Relaxed surfaces of Hf2TaMn3 (P63/mmc)

Miller indices refer to the conventional cell with roughly a = 5.2 Å, c = 8.1 Å. A slab's termination, or an adsorbate's site, needn't be the most stable one. Unless it was free, the lattice is the bulk crystal's, which may come from another functional.

A (0001) slab (16 Hf, 24 Mn and 8 Ta atoms), relaxed in r2SCAN with the first 16 atoms held:
48
Lattice="5.2245 0 0 0 8.8084 0 0 0 30.7793" pbc="T T F"
Hf 0 2.954 13.436
Hf 2.612 7.358 13.436
Ta 0 0 14.015
Ta 2.612 4.404 14.015
Hf 2.612 1.45 14.593
Hf 0 5.855 14.593
Mn 0 1.548 16.186
Mn 1.297 3.646 16.186
Mn 3.928 3.646 16.186
Mn 2.612 5.953 16.186
Mn 1.316 8.05 16.186
Mn 3.909 8.05 16.186
Hf 2.612 1.45 17.779
Hf 0 5.855 17.779
Ta 0 0 18.358
Ta 2.612 4.404 18.358
Mn 0 1.56 7.596
Mn 1.281 3.658 7.583
Mn 3.943 3.658 7.583
Mn 2.612 5.965 7.596
Mn 1.331 8.062 7.583
Mn 3.894 8.062 7.583
Hf 2.612 1.465 9.079
Hf 0 5.87 9.079
Ta 0 0.013 9.682
Ta 2.612 4.418 9.682
Hf 0 2.969 10.278
Hf 2.612 7.373 10.278
Mn 1.32 0.759 11.844
Mn 3.905 0.759 11.844
Mn 2.612 2.851 11.841
Mn 1.292 5.164 11.844
Mn 3.932 5.164 11.844
Mn 0 7.255 11.841
Hf 0 2.951 18.943
Hf 2.612 7.355 18.943
Mn 1.32 0.746 20.531
Mn 3.905 0.746 20.531
Mn 2.612 2.869 20.517
Mn 1.293 5.15 20.531
Mn 3.932 5.15 20.531
Mn 0 7.273 20.517
Hf 0 2.967 22.053
Hf 2.612 7.371 22.053
Ta 0 0.007 22.627
Ta 2.612 4.412 22.627
Hf 2.612 1.462 23.099
Hf 0 5.866 23.099

A (10-12) slab (16 Hf, 24 Mn and 8 Ta atoms, net moment 8.1 μB), relaxed in r2SCAN with the first 19 atoms held:
48
Lattice="5.2245 0 0 0 12.3708 0 0 0 26.9528" pbc="T T F"
Mn 1.297 7.17 11.241
Mn 3.928 7.17 11.241
Hf 2.612 4.488 11.648
Mn 0 0.422 11.795
Ta 0 3.049 12.254
Ta 2.612 9.235 12.254
Mn 0 5.677 12.713
Hf 2.612 1.61 12.861
Mn 1.297 11.3 13.268
Mn 3.928 11.3 13.268
Hf 0 8.608 13.685
Hf 2.612 6.725 13.916
Mn 1.316 4.034 14.333
Mn 3.909 4.034 14.333
Hf 0 1.353 14.74
Mn 2.612 9.657 14.888
Ta 0 6.099 15.347
Ta 2.612 12.284 15.347
Mn 2.612 2.541 15.806
Hf 0 2.642 7.798
Hf 2.612 0.796 7.944
Mn 1.297 10.306 8.188
Mn 3.927 10.306 8.188
Mn 2.612 3.596 8.732
Hf 0 7.636 8.754
Ta 0 0.031 9.068
Ta 2.612 6.216 9.171
Mn 2.612 8.799 9.66
Hf 0 4.8 9.872
Mn 1.313 2.075 10.177
Mn 3.911 2.075 10.177
Hf 2.612 11.78 10.594
Hf 0 9.866 10.819
Hf 0 10.824 15.962
Mn 1.317 8.186 16.396
Mn 3.908 8.186 16.396
Hf 2.612 5.413 16.775
Hf 0 3.529 17.062
Mn 1.297 0.879 17.34
Mn 3.928 0.879 17.34
Hf 2.612 10.586 17.806
Mn 0 6.548 17.962
Ta 2.612 2.87 18.384
Ta 0 9.16 18.411
Hf 2.612 7.702 18.838
Mn 0 11.796 18.892
Mn 1.33 5.004 19.34
Mn 3.895 5.004 19.34
